Relaxed point defects in K2GaCuLi2Se4 (Ibam)

Each is one defect in a periodic cell, named by the atoms that it adds and removes. Nearby atoms may have rearranged, and its site needn't be the most stable one. Unless it was free, the lattice is the bulk crystal's, which may come from another functional.

Cu in place of one Ga atom (Cu7Ga5K12Li12Se24, charge -2), relaxed in r2SCAN:
60
Lattice="0 11.6891 0 8.6879 5.8445 -6.8911 -8.6879 5.8445 -6.8911" pbc="T T T"
Se -1.423 10.193 -11.884
Se 1.426 13.179 -11.88
Se -1.559 16.137 -11.753
Se 1.56 18.924 -11.745
Li -2.902 8.881 -10.429
Li 2.907 14.494 -10.428
Li -0.001 8.81 -10.334
Cu -2.554 11.684 -10.331
Cu 0.003 11.688 -10.337
Cu 2.573 11.687 -10.338
Li 0 14.566 -10.337
Ga -2.941 17.532 -10.336
Cu -0.011 17.532 -10.336
Ga 2.95 17.532 -10.337
Li 2.906 8.88 -10.245
Li -2.903 14.493 -10.244
Se -4.415 10.288 -8.931
Se 4.42 13.095 -8.924
Se 1.56 16.141 -8.928
Se -4.338 16.183 -8.88
Se -1.559 18.928 -8.919
Se 4.343 18.886 -8.875
Se 1.425 10.198 -8.793
Se -1.422 13.184 -8.787
K -1.444 10.348 -7.065
K 1.45 13.031 -7.068
K 1.413 7.275 -6.958
K -1.411 16.102 -6.953
K -4.435 7.263 -6.85
K 4.252 10.269 -6.932
K -4.25 13.107 -6.93
K 4.439 16.115 -6.851
K -7.274 10.257 -6.825
K 7.276 13.118 -6.827
K 7.243 7.186 -6.713
K -7.239 16.19 -6.713
Se -4.269 4.437 -4.856
Se 1.533 4.46 -4.905
Se -1.524 7.223 -4.895
Se 4.271 7.246 -4.852
Se -4.345 10.334 -4.908
Se 1.329 10.273 -4.901
Se 4.35 13.038 -4.902
Se -1.332 13.104 -4.902
Li 0.002 3.044 -3.45
Ga -2.92 5.844 -3.445
Cu 0.017 5.844 -3.445
Ga 2.918 5.845 -3.446
Li 0.002 8.644 -3.44
Li -2.874 8.881 -3.444
Li 2.877 8.882 -3.449
Cu -2.807 11.689 -3.446
Ga -0.003 11.689 -3.445
Cu 2.8 11.689 -3.445
Li -2.875 14.496 -3.446
Li 2.877 14.495 -3.443
Se -1.524 4.464 -1.995
Se 1.533 7.227 -1.986
Se -1.332 10.274 -1.988
Se 1.33 13.105 -1.988

Cu in place of one Ga atom (Cu7Ga5K12Li12Se24, charge -1, atomic moments summing to 0.8 μB), relaxed in r2SCAN:
60
Lattice="0 11.6891 0 8.6879 5.8445 -6.8911 -8.6879 5.8445 -6.8911" pbc="T T T"
Se -1.383 10.243 -11.835
Se 1.385 13.128 -11.835
Se -1.544 16.136 -11.77
Se 1.546 18.924 -11.758
Li -2.887 8.871 -10.392
Li 2.891 14.504 -10.396
Li 2.891 8.872 -10.276
Cu -2.652 11.685 -10.334
Cu -0.002 11.688 -10.336
Cu 2.654 11.689 -10.334
Li -2.888 14.505 -10.279
Li -0.001 14.631 -10.338
Ga -2.914 17.533 -10.336
Cu -0.012 17.532 -10.337
Ga 2.926 17.533 -10.336
Li 0 20.433 -10.335
Se -4.404 10.304 -8.93
Se 4.406 13.075 -8.929
Se 1.546 16.14 -8.915
Se -4.301 16.17 -8.886
Se -1.543 18.929 -8.902
Se 4.306 18.897 -8.88
Se 1.385 10.247 -8.838
Se -1.386 13.134 -8.836
K -1.464 10.325 -6.993
K 1.467 13.055 -6.998
K -4.424 7.26 -6.868
K 1.408 7.264 -6.934
K 4.263 10.272 -6.913
K -4.257 13.107 -6.912
K 7.284 13.11 -6.852
K -1.405 16.111 -6.93
K 4.431 16.116 -6.87
K 7.224 7.208 -6.788
K -7.28 10.267 -6.848
K -7.22 16.167 -6.784
Se -4.282 4.457 -4.852
Se 1.531 4.452 -4.906
Se -1.521 7.228 -4.895
Se 4.284 7.23 -4.852
Se -4.382 10.323 -4.902
Se 1.349 10.279 -4.898
Se -1.347 13.098 -4.896
Se 4.388 13.052 -4.896
Li -2.888 8.877 -3.451
Li 0.003 3.04 -3.448
Ga -2.895 5.843 -3.445
Cu 0.019 5.844 -3.445
Ga 2.896 5.844 -3.446
Li 0.003 8.648 -3.441
Li 2.891 8.878 -3.443
Cu -2.835 11.688 -3.446
Ga 0.001 11.689 -3.445
Cu 2.828 11.689 -3.445
Li -2.888 14.5 -3.439
Li 2.891 14.5 -3.448
Se -1.521 4.459 -1.995
Se 1.531 7.236 -1.984
Se -1.348 10.28 -1.995
Se 1.348 13.099 -1.991

Ga in place of one Se atom (Cu6Ga7K12Li12Se23, charge +1), relaxed in r2SCAN:
60
Lattice="0 11.6891 0 8.6879 5.8445 -6.8911 -8.6879 5.8445 -6.8911" pbc="T T T"
Ga 1.839 12.615 -12.014
Se -1.429 16.057 -11.805
Se 1.539 18.988 -11.841
Se -0.977 10.614 -11.749
Li -2.762 8.95 -10.475
Cu -2.723 11.727 -10.369
Ga -2.809 17.512 -10.372
Ga 2.825 17.546 -10.38
Cu 0.074 17.555 -10.411
Li -2.871 14.467 -10.342
Li 0.083 20.444 -10.327
Li 2.804 8.914 -10.249
Li 2.929 14.574 -10.081
Li -0.094 14.782 -10.104
Ga 0.268 11.815 -9.964
Cu 2.672 11.794 -9.835
Se -4.334 10.308 -9.01
Se -1.454 18.958 -8.985
Se -4.209 16.138 -8.929
Se 4.217 18.923 -8.946
Se -1.386 13.126 -8.75
Se 1.501 16.171 -8.847
Se 4.417 13.125 -8.748
Se 1.355 10.101 -8.539
K -7.198 15.925 -7.282
K -4.252 7.345 -7.209
K 7.102 7.277 -7.02
K -7.28 10.286 -7.005
K -1.533 10.269 -6.851
K -4.332 13.009 -6.939
K 7.323 13.025 -6.894
K -1.414 16.15 -6.886
K 4.396 16.156 -6.894
K 1.385 7.215 -6.842
K 4.284 10.236 -6.801
K 1.479 13.093 -6.728
Se 1.523 4.419 -4.924
Se -1.603 7.222 -4.913
Se 4.306 7.217 -4.906
Se -4.56 10.195 -4.896
Se -1.489 13.075 -4.917
Se 4.495 13.056 -4.897
Se -4.704 4.812 -4.816
Se 1.315 10.316 -4.81
Li -0.057 3.025 -3.507
Cu -0.016 5.82 -3.523
Ga 2.915 5.818 -3.511
Li -0.053 8.628 -3.458
Li -2.947 8.878 -3.48
Li 2.911 8.855 -3.477
Cu -2.97 11.665 -3.47
Li -2.998 14.509 -3.487
Li 2.919 14.481 -3.478
Ga -3.011 5.941 -3.437
Ga -0.107 11.697 -3.438
Cu 2.904 11.686 -3.435
Se -1.642 4.462 -2.116
Se 1.517 7.177 -2.066
Se -1.465 10.266 -2.005
Se 1.304 13.088 -2.044

Ga in place of one Se atom (Cu6Ga7K12Li12Se23, charge +3), loosely relaxed in r2SCAN:
60
Lattice="0 11.6891 0 8.6879 5.8445 -6.8911 -8.6879 5.8445 -6.8911" pbc="T T T"
Se -1.178 10.499 -11.911
Se 1.544 18.944 -11.939
Se -1.432 16.095 -11.85
Ga 2.198 12.382 -11.438
Li 0.016 20.294 -10.546
Li -2.845 8.91 -10.442
Cu -2.879 11.709 -10.389
Li -2.889 14.523 -10.41
Ga -2.796 17.534 -10.376
Cu 0.053 17.566 -10.436
Ga 2.816 17.568 -10.407
Li 2.787 20.523 -10.423
Li -0.045 14.833 -10.247
Ga -0.318 11.449 -9.975
Li 3.052 14.752 -10.041
Cu 3.069 11.437 -9.414
Se -4.353 10.333 -8.979
Se -1.426 18.991 -8.999
Se 4.142 18.992 -8.954
Se -1.341 13.176 -8.865
Se -4.181 16.153 -8.929
Se 1.491 16.182 -8.884
Se 1.252 10.164 -8.773
Se 4.458 13.159 -8.787
K -4.231 7.379 -7.256
K -7.194 15.939 -7.28
K 7.043 7.323 -7.076
K -7.288 10.34 -7.044
K -4.308 13.051 -6.971
K 7.315 13.044 -6.913
K -1.368 16.199 -6.913
K 4.352 16.187 -6.876
K 1.388 7.227 -6.837
K -1.575 10.273 -6.706
K 1.458 13.135 -6.692
K 4.335 10.204 -6.611
Se -1.562 7.257 -4.962
Se 1.509 4.422 -4.912
Se -4.625 4.805 -4.873
Se 4.281 7.228 -4.911
Se -4.549 10.213 -4.93
Se -1.473 13.066 -4.852
Se 4.468 13.065 -4.879
Se 1.344 10.336 -4.827
Li -2.879 8.919 -3.556
Li -0.038 3.035 -3.461
Cu -0.005 5.835 -3.507
Ga 2.875 5.834 -3.499
Ga -2.882 5.973 -3.47
Li -0.029 8.656 -3.464
Li 2.91 8.871 -3.457
Cu -3.067 11.678 -3.452
Li 2.902 14.5 -3.456
Ga -0.052 11.709 -3.401
Cu 2.896 11.71 -3.41
Li -2.961 14.498 -3.441
Se -1.641 4.488 -2.101
Se 1.505 7.21 -2.065
Se -1.474 10.306 -2.021
Se 1.342 13.104 -1.94

Ga in place of one Se atom (Cu6Ga7K12Li12Se23, charge -1), relaxed in r2SCAN:
60
Lattice="0 11.6891 0 8.6879 5.8445 -6.8911 -8.6879 5.8445 -6.8911" pbc="T T T"
Ga 1.395 13.369 -12.06
Se -1.367 10.214 -11.851
Se -1.671 16.167 -11.779
Se 1.532 18.94 -11.753
Cu 2.935 11.977 -10.94
Ga 0.247 11.802 -10.454
Li -2.914 8.87 -10.394
Li 3.082 14.556 -10.414
Li -0.207 14.684 -10.394
Cu -0.051 17.518 -10.394
Ga 2.922 17.534 -10.368
Cu -2.477 11.652 -10.269
Ga -3.012 17.531 -10.333
Li -0.037 20.382 -10.3
Li 2.86 8.944 -10.244
Li -2.961 14.486 -10.245
Se 4.426 13.04 -8.969
Se 1.525 16.042 -9.046
Se -4.358 10.334 -8.908
Se -4.37 16.15 -8.872
Se -1.571 18.88 -8.927
Se 4.249 18.878 -8.851
Se 1.263 10.199 -8.776
Se -1.42 13.18 -8.748
K 1.468 13.056 -6.972
K 1.376 7.214 -6.931
K -4.29 7.289 -6.943
K 4.188 10.292 -6.908
K -7.298 10.412 -6.919
K -1.476 10.351 -6.918
K -4.256 13.113 -6.892
K -1.393 16.088 -6.925
K 7.058 7.24 -6.831
K 7.223 13.107 -6.839
K -7.162 15.99 -6.849
K 4.388 16.083 -6.846
Se -4.182 4.351 -4.873
Se -1.502 7.214 -4.916
Se 4.28 7.214 -4.861
Se 1.34 10.282 -4.895
Se -4.317 10.371 -4.909
Se 1.517 4.415 -4.822
Se -1.293 13.1 -4.784
Se 4.265 13.085 -4.832
Ga -2.857 5.807 -3.464
Li 0.007 8.64 -3.459
Li -2.841 8.866 -3.464
Li 2.877 8.863 -3.484
Cu -0.035 5.826 -3.422
Ga 2.934 5.838 -3.44
Cu -2.831 11.684 -3.388
Ga 0.047 11.681 -3.356
Li -2.877 14.462 -3.361
Li 2.867 2.814 -3.296
Li 0.008 3.024 -3.319
Cu 2.685 11.688 -3.346
Se 1.528 7.235 -2.013
Se -1.337 10.248 -1.969
Se -1.54 4.458 -1.933
Se 1.333 13.079 -1.766

Ga in place of one Se atom (Cu6Ga7K12Li12Se23, charge -3), relaxed in r2SCAN:
60
Lattice="0 11.6891 0 8.6879 5.8445 -6.8911 -8.6879 5.8445 -6.8911" pbc="T T T"
Ga 1.396 13.529 -12.125
Se -1.554 21.727 -11.894
Se -1.613 16.213 -11.741
Se 1.529 18.954 -11.699
Cu 2.551 11.695 -11.067
Ga 0.034 11.879 -10.912
Li 2.965 14.522 -10.393
Li -0.071 14.763 -10.36
Li -0.067 8.746 -10.309
Li -2.999 8.835 -10.303
Li 2.872 8.946 -10.292
Cu -2.535 11.639 -10.311
Li -2.934 14.491 -10.282
Ga -3.011 17.548 -10.339
Cu -0.023 17.555 -10.289
Ga 2.939 17.561 -10.286
Se 1.324 10.462 -9.102
Se -4.465 16.163 -8.998
Se 4.46 13.162 -8.865
Se 1.538 16.147 -8.874
Se -1.59 18.892 -8.863
Se 4.275 18.957 -8.858
Se -4.343 10.292 -8.784
Se -1.413 13.189 -8.818
Se -7.405 7.518 -7.841
K 4.182 10.291 -7.014
K -7.21 16.054 -6.952
K 1.429 7.108 -6.885
K -1.382 10.392 -6.942
K 1.435 12.998 -6.92
K -4.198 13.141 -6.864
K 7.242 13.128 -6.897
K 4.388 16.029 -6.905
K -1.394 16.052 -6.869
K 6.966 7.159 -6.844
K -4.289 7.258 -6.815
K -7.286 10.561 -6.819
Se 1.438 9.884 -5.311
Se -4.216 4.408 -4.897
Se -1.531 7.193 -4.862
Se -1.291 13.241 -4.885
Se 4.336 7.063 -4.829
Se -4.292 10.421 -4.803
Se 4.226 13.097 -4.794
Se 1.523 4.302 -4.644
Cu 2.7 11.405 -3.867
Li 0.065 8.709 -3.566
Li 2.875 8.752 -3.637
Cu -2.495 11.659 -3.551
Ga 2.961 5.743 -3.359
Cu -0.05 5.81 -3.387
Ga -2.967 5.868 -3.414
Li -2.805 8.915 -3.372
Li -2.88 14.488 -3.45
Ga 0.449 11.909 -3.285
Li -0.031 2.963 -3.103
Li 2.748 2.546 -2.988
Se 1.553 7.239 -2.035
Se -1.203 10.298 -2.036
Se -1.623 4.494 -1.921

Ga in place of one Se atom (Cu6Ga7K12Li12Se23, charge +2, atomic moments summing to 0.6 μB), loosely relaxed in r2SCAN:
60
Lattice="0 11.6891 0 8.6879 5.8445 -6.8911 -8.6879 5.8445 -6.8911" pbc="T T T"
Ga 1.914 12.545 -11.864
Se 1.54 18.982 -11.873
Se -0.997 10.597 -11.788
Se -1.431 16.081 -11.839
Li -2.786 8.928 -10.452
Cu -2.757 11.722 -10.378
Li -2.872 14.489 -10.39
Ga -2.797 17.519 -10.379
Cu 0.065 17.571 -10.428
Ga 2.826 17.559 -10.396
Li 0.065 20.384 -10.39
Li 2.802 8.88 -10.297
Li -0.098 14.836 -10.161
Li 2.962 14.656 -10.113
Ga 0.126 11.666 -9.954
Cu 2.69 11.698 -9.717
Se -4.315 10.326 -8.998
Se -1.44 18.965 -8.984
Se -4.183 16.135 -8.934
Se 1.498 16.176 -8.876
Se 4.19 18.938 -8.945
Se -1.334 13.136 -8.814
Se 4.366 13.126 -8.793
Se 1.328 10.104 -8.577
K -7.185 15.888 -7.295
K -4.234 7.356 -7.23
K 7.068 7.301 -7.043
K -7.278 10.324 -7.015
K -4.318 13.03 -6.946
K 7.307 13.035 -6.919
K -1.385 16.169 -6.891
K 4.369 16.154 -6.898
K 1.393 7.193 -6.82
K 4.304 10.239 -6.759
K -1.558 10.265 -6.781
K 1.475 13.12 -6.68
Se 1.523 4.412 -4.904
Se -1.605 7.23 -4.93
Se 4.31 7.21 -4.917
Se -4.543 10.221 -4.916
Se -1.463 13.069 -4.871
Se 4.487 13.063 -4.883
Se -4.73 4.815 -4.844
Se 1.332 10.322 -4.799
Li -0.048 3.034 -3.466
Cu -0.023 5.824 -3.521
Ga 2.919 5.818 -3.509
Ga -3.005 5.951 -3.468
Li -0.047 8.629 -3.461
Li -2.932 8.892 -3.5
Li 2.924 8.852 -3.476
Cu -2.989 11.667 -3.454
Li -2.984 14.494 -3.466
Li 2.925 14.491 -3.452
Ga -0.076 11.692 -3.402
Cu 2.909 11.698 -3.411
Se -1.669 4.488 -2.126
Se 1.518 7.177 -2.077
Se -1.465 10.271 -1.997
Se 1.331 13.088 -1.97

Ga in place of one Se atom (Cu6Ga7K12Li12Se23, charge -2, atomic moments summing to 0.5 μB), relaxed in r2SCAN:
60
Lattice="0 11.6891 0 8.6879 5.8445 -6.8911 -8.6879 5.8445 -6.8911" pbc="T T T"
Ga 1.505 13.294 -12.074
Se -1.585 10.082 -11.884
Se -1.58 16.173 -11.774
Se 1.524 18.975 -11.725
Ga -0.134 11.914 -10.794
Cu 2.901 11.862 -10.688
Li 2.989 14.59 -10.381
Li -2.997 8.825 -10.297
Li 2.869 8.984 -10.334
Cu -2.709 11.611 -10.289
Li -2.969 14.49 -10.323
Li -0.075 14.745 -10.317
Ga -2.963 17.53 -10.35
Cu -0.009 17.55 -10.333
Ga 2.935 17.595 -10.296
Li -0.069 20.448 -10.347
Se 1.312 10.573 -9.205
Se -4.449 16.174 -9.021
Se 4.429 13.121 -8.918
Se 1.538 16.139 -8.901
Se -1.552 18.889 -8.885
Se 4.231 18.999 -8.861
Se -4.367 10.281 -8.784
Se -1.463 13.172 -8.849
Se -7.399 7.504 -7.701
K 4.199 10.285 -6.995
K 1.419 7.096 -6.852
K 6.934 7.126 -6.869
K -4.233 7.252 -6.851
K -1.405 10.396 -6.941
K 1.437 13.016 -6.9
K -4.221 13.144 -6.871
K 7.24 13.132 -6.914
K -7.204 16.015 -6.893
K -1.375 16.047 -6.86
K 4.357 16.03 -6.907
K -7.265 10.563 -6.797
Se 1.411 9.951 -5.316
Se -4.205 4.416 -4.946
Se 4.29 7.076 -4.859
Se -1.512 7.2 -4.884
Se -1.293 13.22 -4.894
Se -4.307 10.431 -4.813
Se 4.269 13.071 -4.805
Se 1.523 4.273 -4.648
Cu 2.714 11.428 -3.848
Li 2.851 8.772 -3.652
Li 0.059 8.717 -3.577
Cu -2.483 11.629 -3.571
Ga -2.919 5.844 -3.457
Li -2.894 14.48 -3.465
Ga 2.939 5.745 -3.368
Cu -0.042 5.808 -3.391
Li -2.807 8.905 -3.402
Ga 0.439 11.879 -3.298
Li -0.057 2.957 -3.15
Li 2.75 14.215 -2.996
Se 1.543 7.244 -2.043
Se -1.214 10.285 -2.031
Se -1.618 4.486 -1.932

Ga in place of one K atom (Cu6Ga7K11Li12Se24, charge +2), relaxed in r2SCAN:
60
Lattice="0 11.6891 0 8.6879 5.8445 -6.8911 -8.6879 5.8445 -6.8911" pbc="T T T"
Se 1.53 18.735 -11.977
Se 1.337 13.021 -11.824
Se -1.602 16.142 -11.788
Se -1.493 10.308 -11.73
Li 2.944 8.87 -10.415
Ga 0.026 11.648 -10.357
Cu 2.864 11.665 -10.36
Li 2.799 14.46 -10.402
Li -0.03 14.691 -10.436
Cu 0.004 17.491 -10.415
Li -0.083 20.336 -10.404
Li -2.917 8.803 -10.292
Cu -2.931 11.74 -10.312
Li -2.893 14.527 -10.307
Ga -2.958 17.507 -10.348
Ga 2.821 17.5 -10.262
Se 1.367 10.174 -8.968
Se 4.358 13.113 -8.955
Se -1.335 13.043 -8.913
Se 1.487 16.087 -8.913
Se -1.495 18.873 -8.947
Se 4.21 18.913 -8.949
Se -4.285 16.145 -8.848
Se -4.541 10.393 -8.748
K -4.486 7.216 -6.89
K 1.379 7.245 -6.895
K 7.26 7.384 -6.895
K -1.408 10.228 -6.89
K 4.244 10.309 -6.901
Ga -6.16 11.292 -6.902
K 1.508 13.027 -6.895
K 7.177 12.99 -6.908
K -3.859 13.492 -6.894
K -7.252 16.146 -6.9
K 4.397 16.109 -6.901
K -1.331 16.214 -6.894
Se -4.544 10.4 -5.03
Se 1.503 4.394 -4.889
Se -4.279 4.452 -4.943
Se -1.498 7.191 -4.855
Se -1.331 13.044 -4.875
Se 4.221 7.232 -4.847
Se 1.368 10.182 -4.82
Se 4.352 13.112 -4.836
Ga 2.834 5.811 -3.536
Li -2.926 8.818 -3.511
Cu -2.909 11.749 -3.451
Li -2.892 14.526 -3.48
Li -0.023 3.001 -3.364
Ga -2.948 5.821 -3.444
Cu 0.007 5.79 -3.407
Li -0.074 8.635 -3.39
Li 2.937 8.868 -3.374
Ga 0.023 11.648 -3.426
Cu 2.856 11.676 -3.427
Li 2.799 14.464 -3.383
Se -1.48 10.295 -2.054
Se -1.592 4.452 -2.01
Se 1.335 13.03 -1.961
Se 1.542 7.05 -1.844

Ga in place of one Li atom (Cu6Ga7K12Li11Se24, charge +2), loosely relaxed in r2SCAN:
60
Lattice="0 11.6891 0 8.6879 5.8445 -6.8911 -8.6879 5.8445 -6.8911" pbc="T T T"
Se -1.303 10.29 -11.848
Se -1.452 16.074 -11.77
Se 1.482 18.918 -11.825
Se 1.283 13.214 -11.712
Cu -2.813 11.7 -10.459
Li -2.832 8.871 -10.359
Li -2.99 14.505 -10.363
Ga 2.884 17.546 -10.439
Li 2.835 8.871 -10.317
Ga -0.004 11.584 -10.336
Li 2.991 14.499 -10.306
Ga -0.002 14.778 -10.338
Cu -0.003 17.637 -10.339
Li 0 20.34 -10.337
Cu 2.837 11.696 -10.204
Ga -2.88 17.547 -10.23
Se -1.282 13.223 -8.958
Se -4.296 10.372 -8.947
Se -4.229 16.113 -8.874
Se 1.451 16.072 -8.913
Se 4.165 18.856 -8.902
Se 1.303 10.294 -8.832
Se 4.4 13.091 -8.84
Se -1.479 18.922 -8.844
K -7.237 10.301 -7.061
K 7.154 7.24 -7.016
K 7.32 13.109 -6.99
K -7.176 16.091 -7.008
K -4.373 7.269 -6.912
K 4.241 10.258 -6.919
K -4.312 13.115 -6.871
K 4.451 16.106 -6.863
K 1.373 7.262 -6.795
K -1.512 10.245 -6.773
K 1.537 13.085 -6.773
K -1.446 16.143 -6.72
Se 1.564 4.44 -4.891
Se -1.552 7.23 -4.854
Se 4.296 7.244 -4.935
Se -4.462 10.261 -4.914
Se 1.375 10.304 -4.884
Se 4.525 13.007 -4.875
Se -1.394 13.083 -4.887
Se -4.387 4.525 -4.84
Ga 2.93 5.857 -3.475
Li 2.895 8.877 -3.467
Cu -2.919 11.681 -3.462
Li 0.003 3.031 -3.447
Cu 0.011 5.833 -3.444
Ga -2.928 5.855 -3.412
Li 0.003 8.659 -3.444
Li -2.894 8.877 -3.429
Ga 0.005 11.702 -3.447
Cu 2.899 11.683 -3.435
Li -2.958 14.496 -3.44
Li 2.959 14.498 -3.449
Se -1.557 4.442 -2.003
Se 1.557 7.234 -2.03
Se -1.374 10.31 -2.019
Se 1.397 13.089 -2

Ga in place of one Cu atom (Cu5Ga7K12Li12Se24, charge +2), relaxed in r2SCAN:
60
Lattice="0 11.6891 0 8.6879 5.8445 -6.8911 -8.6879 5.8445 -6.8911" pbc="T T T"
Se -1.397 10.288 -11.842
Se -1.462 16.101 -11.768
Se 1.557 18.927 -11.809
Se 1.404 13.011 -11.71
Li -0.007 20.328 -10.441
Li -2.898 8.871 -10.342
Cu -2.924 11.69 -10.335
Ga -0.224 11.69 -10.337
Ga 2.896 11.689 -10.336
Li -2.898 14.509 -10.33
Li 2.898 14.644 -10.336
Ga -2.831 17.535 -10.335
Cu 0.027 17.535 -10.336
Ga 2.901 17.534 -10.335
Li 2.898 20.425 -10.334
Li -0.009 14.742 -10.23
Se 1.402 10.368 -8.962
Se 4.389 13.008 -8.959
Se -4.417 10.291 -8.9
Se 1.556 16.142 -8.862
Se -4.231 16.167 -8.894
Se 4.239 18.931 -8.854
Se -1.461 18.97 -8.903
Se -1.396 13.091 -8.83
K -4.359 7.306 -7.06
K -7.222 16.074 -7.057
K 7.13 7.22 -6.954
K -1.338 16.158 -6.951
K 1.423 7.226 -6.85
K -7.265 10.309 -6.93
K -4.317 13.074 -6.931
K -1.557 10.315 -6.827
K 7.351 13.066 -6.83
K 4.37 16.15 -6.849
K 4.329 10.229 -6.72
K 1.465 13.15 -6.724
Se 1.524 4.442 -4.885
Se -1.495 7.243 -4.946
Se 4.271 7.244 -4.88
Se -4.449 10.293 -4.925
Se 1.337 10.316 -4.897
Se -1.43 13.119 -4.868
Se 4.457 13.058 -4.886
Se -4.299 4.525 -4.821
Li -2.886 8.896 -3.554
Li 0.008 8.665 -3.452
Li 0.008 3.025 -3.438
Ga -2.672 5.844 -3.444
Cu 0.044 5.845 -3.444
Ga 2.895 5.845 -3.444
Li 2.896 8.892 -3.447
Cu -2.94 11.689 -3.444
Ga -0.052 11.69 -3.445
Cu 2.884 11.691 -3.445
Li 2.897 14.488 -3.442
Li -2.886 14.483 -3.335
Se 1.524 7.249 -2.004
Se -1.43 10.26 -2.021
Se 1.337 13.063 -1.993
Se -1.495 4.446 -1.942
